Relaxed surfaces of LiSr4B3N6 (Im-3m)

Miller indices refer to the conventional cell with roughly a = 7.4 Å. A slab's termination, or an adsorbate's site, needn't be the most stable one. Unless it was free, the lattice is the bulk crystal's, which may come from another functional.

A (211) slab (12 B, 4 Li, 24 N and 16 Sr atoms), relaxed in r2SCAN+rVV10:
56
Lattice="6.4229 0 0 0 10.4886 0 0 0 28.607" pbc="T T F"
Sr 1.056 7.91 8.202
B 3.973 7.227 8.493
N 5.048 8.011 8.641
N 2.993 6.346 8.705
N 1.268 10.172 8.923
Sr 5.346 10.383 9.683
Sr 5.41 5.447 9.877
B 2.156 10.438 9.865
Li 2.076 5.428 10.182
N 0.825 3.844 10.781
N 3.021 0.126 10.892
N 0.806 6.977 10.861
B 0.04 2.829 11.178
Sr 3.252 7.976 11.154
Sr 3.145 2.624 11.308
B 0.022 7.949 11.354
N 5.672 1.842 11.647
N 3.585 5.282 11.661
N 5.664 8.897 11.89
Li 4.247 10.403 12.649
Sr 1.029 0.11 12.692
B 4.316 5.333 12.79
Sr 1.113 5.373 12.926
N 2.859 1.855 13.71
N 2.939 8.931 13.656
N 5.046 5.381 13.91
Sr 5.353 2.724 14.24
B 2.103 2.771 14.338
B 2.178 8.016 14.269
Sr 5.352 7.969 14.367
N 5.659 0.136 14.697
N 1.422 7.099 14.897
N 1.343 3.687 14.951
Sr 3.169 0.129 15.681
B 6.389 0.089 15.817
Sr 3.253 5.355 15.915
Li 0.035 5.159 15.958
N 5.041 3.653 16.717
N 0.697 0.037 16.946
N 5.033 7.086 16.96
B 4.26 2.704 17.253
Sr 1.137 7.868 17.299
B 4.242 8.073 17.429
Sr 1.03 2.732 17.453
N 3.475 1.733 17.746
N 1.261 5.371 17.715
N 3.457 9.088 17.826
Li 2.206 0.184 18.425
Sr 5.295 0.203 18.73
B 2.126 5.193 18.742
Sr 5.359 5.139 18.924
N 3.014 4.927 19.684
N 1.289 1.102 19.902
N 5.657 2.767 19.966
B 0.309 1.982 20.114
Sr 3.226 2.666 20.405

A (100) slab (18 B, 6 Li, 36 N and 24 Sr atoms), relaxed in r2SCAN+rVV10:
84
Lattice="10.4886 0 0 0 10.4886 0 0 0 26.5249" pbc="T T F"
Sr 10.308 2.45 8.032
Sr 5.045 2.914 8.023
Sr 6.142 7.64 7.992
Sr 0.91 8.221 8.009
N 5.305 5.342 8.139
N 0.074 0.026 8.183
N 9.719 6.826 8.993
N 4.465 9.034 8.99
B 8.612 7.424 9.435
B 3.37 8.428 9.449
B 10.457 0.039 9.519
N 6.638 1.747 9.487
N 1.401 3.627 9.507
B 5.204 5.335 9.476
B 7.69 2.585 9.553
B 2.444 2.778 9.57
Li 5.018 0.369 9.749
N 3.491 1.946 9.671
N 8.745 3.407 9.663
Li 10.27 5.005 9.749
N 7.522 7.94 10.028
N 2.288 7.912 10.057
N 5.138 5.288 10.818
N 10.392 0.085 10.861
Sr 2.599 5.448 11.159
Sr 7.828 10.411 11.166
Sr 2.467 0.01 11.263
Sr 7.708 5.344 11.259
Sr 5.268 7.904 11.478
Sr 0.006 7.952 11.477
Sr 5.155 2.713 11.557
Sr 10.387 2.683 11.575
N 5.151 0.026 11.896
N 10.419 5.346 11.895
B 5.176 0.042 13.241
Li 10.271 0.1 13.186
N 8.705 1.619 13.212
N 1.581 1.728 13.237
B 7.799 2.609 13.201
B 2.528 2.681 13.241
N 3.482 3.627 13.245
N 6.908 3.616 13.172
B 10.387 5.321 13.24
B 7.82 7.882 13.24
N 8.763 8.84 13.207
Li 5.134 5.453 13.296
N 6.862 6.94 13.274
N 3.601 7.003 13.268
B 2.61 7.908 13.279
N 1.604 8.798 13.308
N 5.195 0.066 14.586
N 10.363 5.287 14.584
Sr 2.508 0.06 14.925
Sr 2.539 5.319 14.903
Sr 7.757 5.21 15.003
Sr 7.806 10.438 15.001
Sr 5.208 2.751 15.214
Sr 10.363 7.999 15.218
Sr 10.26 2.619 15.321
Sr 5.298 7.88 15.317
N 5.134 5.315 15.618
N 10.421 0.079 15.663
N 7.795 2.927 16.422
N 7.771 8.183 16.453
Li 4.851 0.202 16.731
Li 0.217 5.437 16.728
N 3.276 1.725 16.809
N 1.812 6.961 16.816
B 2.444 2.773 16.91
B 2.634 8.016 16.927
B 10.376 0.015 17.005
B 7.279 1.845 17.031
N 1.595 3.816 16.971
B 5.181 5.249 16.96
B 8.286 7.092 17.046
N 3.472 9.068 16.994
N 6.674 0.75 17.492
N 8.883 5.983 17.486
N 5.192 5.142 18.296
N 10.369 10.403 18.342
Sr 2.769 5.398 18.447
Sr 2.308 0.172 18.459
Sr 7.486 4.306 18.47
Sr 8.071 9.564 18.487

A (110) slab (6 B, 2 Li, 12 N and 8 Sr atoms), relaxed in r2SCAN+rVV10 with the first 12 atoms held:
28
Lattice="6.4229 0 0 -2.141 6.0556 0 0 0 24.2154" pbc="T T F"
Sr 1.07 1.514 10.322
B 4.282 1.514 10.322
B 0 4.542 10.322
Sr 3.211 4.542 10.322
N 3.507 2.062 11.271
N 0.775 3.994 11.271
B 0 0 12.944
Sr 3.211 0 12.944
N 0.775 1.096 12.944
Sr -1.07 3.028 12.944
Li 2.141 3.028 12.944
N 3.507 4.96 12.944
Sr 3.211 0 7.74
N 1.359 1.923 7.745
Sr -1.07 3.028 7.74
B 2.141 3.028 7.687
N 2.922 4.133 7.745
Li 0 0 8.113
N 5.014 0.996 9.285
N -0.732 5.059 9.285
N 3.389 2.146 14.432
N 0.893 3.91 14.432
B 4.238 1.545 15.286
B 0.044 4.511 15.286
Sr 1.059 1.498 15.617
Sr 3.223 4.558 15.617
N 5.127 0.916 16.03
N -0.845 5.139 16.03

A (431) slab (24 B, 8 Li, 48 N and 32 Sr atoms), relaxed in r2SCAN+rVV10 with the first 48 atoms held:
112
Lattice="6.4229 0 0 2.141 21.8338 0 0 0 28.5529" pbc="T T F"
N 5.057 11.417 12.001
Li 2.141 4.199 12.064
Sr 5.352 4.199 12.064
Sr 3.211 15.116 12.064
B 6.423 15.116 12.064
N 7.789 18.815 12.126
N 0.775 2.323 12.528
N 1.366 9.541 12.465
Sr 3.211 1.26 12.791
B 6.423 1.26 12.791
B 4.282 12.177 12.791
Sr 7.493 12.177 12.791
N 5.648 0.196 13.054
N 7.198 14.812 13.116
N 0.775 5.538 13.456
B 2.141 9.237 13.518
Sr 5.352 9.237 13.518
Sr 3.211 20.154 13.518
Li 6.423 20.154 13.518
N 3.507 12.936 13.58
N 3.507 3.663 13.92
N 5.057 18.279 13.982
Sr 3.211 6.298 14.245
B 6.423 6.298 14.245
B 4.282 17.215 14.245
Sr 7.493 17.215 14.245
N 3.507 16.151 14.508
N 2.916 8.933 14.571
N 5.057 21.494 14.91
Sr 1.07 3.359 14.973
B 4.282 3.359 14.973
N 5.648 7.058 15.035
Li 2.141 14.276 14.973
Sr 5.352 14.276 14.973
N 7.198 12.4 15.437
N 7.789 19.618 15.374
B 2.141 0.42 15.7
Sr 5.352 0.42 15.7
Sr 3.211 11.337 15.7
B 6.423 11.337 15.7
N 5.057 3.055 16.025
N 5.648 10.273 15.963
Sr 1.07 8.398 16.427
Li 4.282 8.398 16.427
N 7.198 15.616 16.365
B 2.141 19.315 16.427
Sr 5.352 19.315 16.427
N 1.366 1.18 16.489
Sr 5.713 21.749 7.618
Li 8.49 21.609 8.241
N 7.337 19.906 8.274
Sr 3.343 18.878 8.385
N 5.639 4.613 8.467
B 6.518 18.853 8.495
N 5.697 17.832 8.808
N 5.135 1.07 9.107
Sr 3.404 4.98 9.187
Sr 7.489 15.983 9.186
N 3.737 21.313 9.182
B 6.574 4.807 9.364
N 3.019 14.193 9.626
Li 4.264 16.009 9.585
B 4.35 1.941 9.773
B 2.223 13.119 9.842
Sr 0.991 2.243 9.909
Sr 5.393 13.017 9.965
N 1.427 12.079 10.177
N 1.083 4.774 10.363
N 2.86 17.337 10.43
B 4.361 21.024 10.351
N 3.548 2.725 10.508
Sr 3.157 10.136 10.743
Sr 7.491 20.958 10.761
N 5.688 15.38 10.945
N 5.129 8.468 10.987
Li 6.328 10.038 11.088
B 4.396 7.356 11.175
B 2.105 18.081 11.284
N 3.655 6.264 11.437
Sr 1.03 6.999 11.425
Sr 5.342 18.097 11.447
N 4.987 20.701 11.482
N 3.341 13.844 16.622
N 2.852 6.388 16.752
B 6.313 16.37 17.038
B 2.127 5.316 17.126
Sr 5.366 5.439 17.201
Sr 3.13 16.453 17.285
N 1.392 4.239 17.44
N 2.946 18.996 17.422
B 4.193 13.42 17.575
N 5.413 17.128 17.623
N 3.031 9.543 17.695
Li 6.301 2.535 17.779
Sr 7.443 13.43 17.926
Sr 3.295 2.412 17.957
N 5.522 7.872 18.12
N 5.41 0.762 18.273
B 2.185 10.361 18.353
N 5.084 12.931 18.415
N 5.404 21.061 18.46
B 6.524 21.759 18.468
Sr 5.352 10.496 18.651
Sr 3.047 21.042 18.721
N 1.295 11.18 18.877
N 5.274 3.741 19.121
B 6.373 7.52 19.102
Sr 3.187 7.402 19.313
B 4.318 4.378 19.813
N 0.832 7.109 19.995
Sr 0.915 4.738 20.233
N 3.312 5.064 20.335
